Relaxed structures: InOBr on CdI2

In the stack, the two sheets are strained by up to about 3% to share a cell.

The stack (Br26Cd12I24In26O26), relaxed in r2SCAN+rVV10:
114
Lattice="12.7336 0 0 0.1313 14.91 0 0 0 27.0211" pbc="T T F"
I 0.022 2.485 7.009
I 4.266 2.486 7.009
I 8.512 2.486 7.01
I 2.176 6.212 7.008
I 6.422 6.213 7.009
I 10.666 6.212 7.008
I 4.331 9.94 7.007
I 8.577 9.94 7.008
I 12.82 9.94 7.007
I 2.242 13.668 7.008
I 6.488 13.669 7.008
I 10.732 13.668 7.008
Cd 0 0.001 8.725
Cd 4.244 0.001 8.726
Cd 8.489 -0.001 8.728
Cd 2.155 3.728 8.727
Cd 6.4 3.727 8.727
Cd 10.644 3.728 8.728
Cd 0.065 7.455 8.724
Cd 4.31 7.454 8.726
Cd 8.556 7.454 8.727
Cd 2.22 11.182 8.724
Cd 6.466 11.182 8.724
Cd 10.709 11.182 8.726
I 2.138 1.238 10.447
I 4.285 4.973 10.449
I 2.192 8.695 10.43
I 6.441 8.706 10.44
I 10.684 8.694 10.448
I 0.111 12.416 10.437
I 4.361 12.427 10.429
I 8.602 12.427 10.448
I 6.383 1.245 10.452
I 10.625 1.239 10.457
I 8.531 4.972 10.458
I 12.773 4.966 10.453
Br 4.719 0.74 14.096
Br 0.811 1.895 14.1
Br 9.64 3.038 14.095
Br 5.737 4.18 14.098
Br 1.828 5.334 14.096
Br 10.651 6.479 14.093
Br 6.744 7.616 14.105
Br 2.84 8.772 14.114
Br 11.664 9.925 14.097
Br 7.75 11.06 14.097
Br 3.839 12.21 14.115
Br 12.67 13.369 14.107
Br 8.762 14.507 14.093
In 0.31 0.171 16.07
In 9.136 1.317 16.067
In 5.229 2.464 16.067
In 1.32 3.611 16.066
In 10.146 4.758 16.065
In 6.237 5.903 16.069
In 2.33 7.052 16.069
In 11.156 8.198 16.069
In 7.246 9.345 16.068
In 3.339 10.493 16.074
In 12.164 11.64 16.068
In 8.258 12.786 16.068
In 4.348 13.935 16.071
O 11.089 0.744 16.725
O 7.182 1.89 16.725
O 3.274 3.038 16.724
O 12.099 4.184 16.724
O 8.192 5.331 16.725
O 4.284 6.477 16.726
O 0.376 7.624 16.724
O 9.202 8.772 16.724
O 5.294 9.918 16.726
O 1.384 11.066 16.726
O 10.211 12.213 16.724
O 6.303 13.359 16.724
O 2.395 14.507 16.727
O 4.723 0.744 17.41
O 0.815 1.891 17.408
O 9.641 3.037 17.408
O 5.732 4.184 17.408
O 1.825 5.331 17.408
O 10.651 6.478 17.407
O 6.743 7.625 17.41
O 2.834 8.772 17.413
O 11.66 9.918 17.408
O 7.753 11.067 17.408
O 3.845 12.214 17.411
O 12.669 13.358 17.411
O 8.762 14.507 17.407
In 6.676 0.17 18.067
In 2.768 1.317 18.066
In 11.595 2.464 18.066
In 7.687 3.611 18.066
In 3.778 4.757 18.068
In 12.605 5.904 18.066
In 8.697 7.052 18.065
In 4.789 8.198 18.066
In 0.881 9.345 18.066
In 9.706 10.491 18.067
In 5.797 11.639 18.067
In 1.89 12.786 18.068
In 10.715 13.934 18.068
Br 11.09 0.744 20.034
Br 7.182 1.89 20.033
Br 3.274 3.037 20.034
Br 12.099 4.185 20.033
Br 8.192 5.331 20.032
Br 4.284 6.478 20.034
Br 0.376 7.626 20.033
Br 9.201 8.772 20.034
Br 5.294 9.918 20.034
Br 1.385 11.066 20.034
Br 10.211 12.213 20.033
Br 6.304 13.359 20.033
Br 2.396 14.507 20.034
